Relaxed structures: Fe3GeTe2

One point defect at a time was put into Fe3GeTe2: Te vacancy; Te interstitial. The perfect cell has 36 atoms. Its lattice was held, and the atoms relaxed.

A neutral Te vacancy in Fe3GeTe2 (P63/mmc), 36-atom cell, spin-polarized, relaxed in r2SCAN+D3(BJ):
{"group": "P31m", "cell": {"a": 6.987, "c": 16.538}, "sites": [["Fe", "1a", 0, 0, 0.7425], ["Fe", "2b", "1/3", "2/3", 0.7507], ["Fe", "3c", 0, 0.333, 0.6769], ["Fe", "3c", 0, 0.3333, 0.3218], ["Fe", "3c", 0, 0.3347, 0.1751], ["Fe", "3c", 0, 0.3427, 0.8221], ["Fe", "3c", 0, 0.6667, 0.2482], ["Ge", "1a", 0, 0, 0.2483], ["Ge", "2b", "1/3", "2/3", 0.2488], ["Ge", "3c", 0, 0.6755, 0.7603], ["Te", "1a", 0, 0, 0.5896], ["Te", "2b", "1/3", "2/3", 0.5943], ["Te", "2b", "1/3", "2/3", 0.9105], ["Te", "3c", 0, 0.6664, 0.4059], ["Te", "3c", 0, 0.6685, 0.0907]]}

A neutral Te vacancy in Fe3GeTe2 (P63/mmc), 36-atom cell, spin-polarized, relaxed in rVV10:
{"group": "P31m", "cell": {"a": 7.052, "c": 16.644}, "sites": [["Fe", "1a", 0, 0, 0.2563], ["Fe", "2b", "1/3", "2/3", 0.2502], ["Fe", "3c", 0, 0.3335, 0.7523], ["Fe", "3c", 0, 0.6593, 0.1772], ["Fe", "3c", 0, 0.665, 0.324], ["Fe", "3c", 0, 0.6654, 0.8263], ["Fe", "3c", 0, 0.6665, 0.6772], ["Ge", "1a", 0, 0, 0.7515], ["Ge", "2b", "1/3", "2/3", 0.7514], ["Ge", "3c", 0, 0.3246, 0.2374], ["Te", "1a", 0, 0, 0.4101], ["Te", "2b", "1/3", "2/3", 0.0897], ["Te", "2b", "1/3", "2/3", 0.4061], ["Te", "3c", 0, 0.3309, 0.9097], ["Te", "3c", 0, 0.3331, 0.5945]]}

A neutral Te interstitial in Fe3GeTe2 (P63/mmc), 36-atom cell, spin-polarized, relaxed in r2SCAN+D3(BJ):
37
Lattice="6.0506 3.4933 0 6.0506 -3.4933 0 0 0 -16.5376" pbc="T T T"
Te 6.105 -3.171 -15.772
Te 6.105 -0.491 -14.899
Te 3.766 2.063 -14.753
Te 8.444 2.063 -14.753
Fe 4.1 -0.107 -13.256
Fe 8.11 -0.107 -13.256
Fe 6.105 3.25 -13.256
Fe 6.105 -1.287 -12.32
Ge 2.07 1.072 -12.179
Ge 10.14 1.072 -12.179
Fe 4.107 2.24 -12.164
Fe 8.104 2.24 -12.164
Ge 6.105 1.042 -11.981
Fe 4.057 -0.05 -10.873
Fe 8.153 -0.05 -10.873
Fe 6.105 3.451 -10.902
Te 6.105 -1.213 -9.607
Te 4.09 2.297 -9.541
Te 8.12 2.297 -9.541
Te 4.087 -2.237 -6.799
Te 8.123 -2.237 -6.799
Te 6.105 1.246 -6.793
Fe 6.105 -3.402 -5.432
Fe 4.085 0.095 -5.424
Fe 8.125 0.095 -5.424
Fe 4.098 -2.223 -4.2
Fe 8.112 -2.223 -4.2
Ge 2.078 -1.057 -4.219
Ge 10.132 -1.057 -4.219
Ge 6.105 -1.046 -4.226
Fe 6.105 1.285 -4.197
Fe 6.105 -3.364 -3.032
Fe 4.098 0.125 -3.012
Fe 8.113 0.125 -3.012
Te 4.025 -2.165 -1.61
Te 8.185 -2.165 -1.61
Te 6.105 1.266 -1.606

A neutral Te interstitial in Fe3GeTe2 (P63/mmc), 36-atom cell, spin-polarized, relaxed in rVV10:
37
Lattice="6.1071 3.5259 0 6.1071 -3.5259 0 0 0 -16.6439" pbc="T T T"
Te 6.162 -3.073 -15.857
Te 6.162 -0.413 -14.942
Te 3.785 2.057 -14.832
Te 8.539 2.057 -14.832
Fe 6.162 3.196 -13.4
Fe 4.102 -0.112 -13.348
Fe 8.222 -0.112 -13.348
Fe 6.162 -1.304 -12.381
Ge 2.08 1.074 -12.264
Ge 10.244 1.074 -12.264
Fe 4.143 2.248 -12.214
Fe 8.181 2.248 -12.214
Ge 6.162 1.041 -12.031
Fe 0.055 -0.023 -10.992
Fe 4.111 -0.049 -10.916
Fe 8.213 -0.049 -10.916
Te 6.162 -1.235 -9.655
Te 2.09 -1.2 -9.601
Te 4.127 2.326 -9.601
Te 4.127 -2.255 -6.851
Te 8.197 -2.255 -6.851
Te 6.162 1.259 -6.831
Fe 6.162 -3.425 -5.48
Fe 4.126 0.097 -5.483
Fe 8.199 0.097 -5.483
Fe 4.133 -2.245 -4.258
Fe 8.191 -2.245 -4.258
Ge 2.098 -1.067 -4.255
Ge 6.162 -1.058 -4.258
Ge 10.227 -1.067 -4.255
Fe 6.162 1.299 -4.221
Fe 6.162 -3.387 -3.016
Fe 4.143 0.118 -3.021
Fe 8.181 0.118 -3.021
Te 4.055 -2.202 -1.656
Te 8.269 -2.202 -1.656
Te 6.162 1.269 -1.615
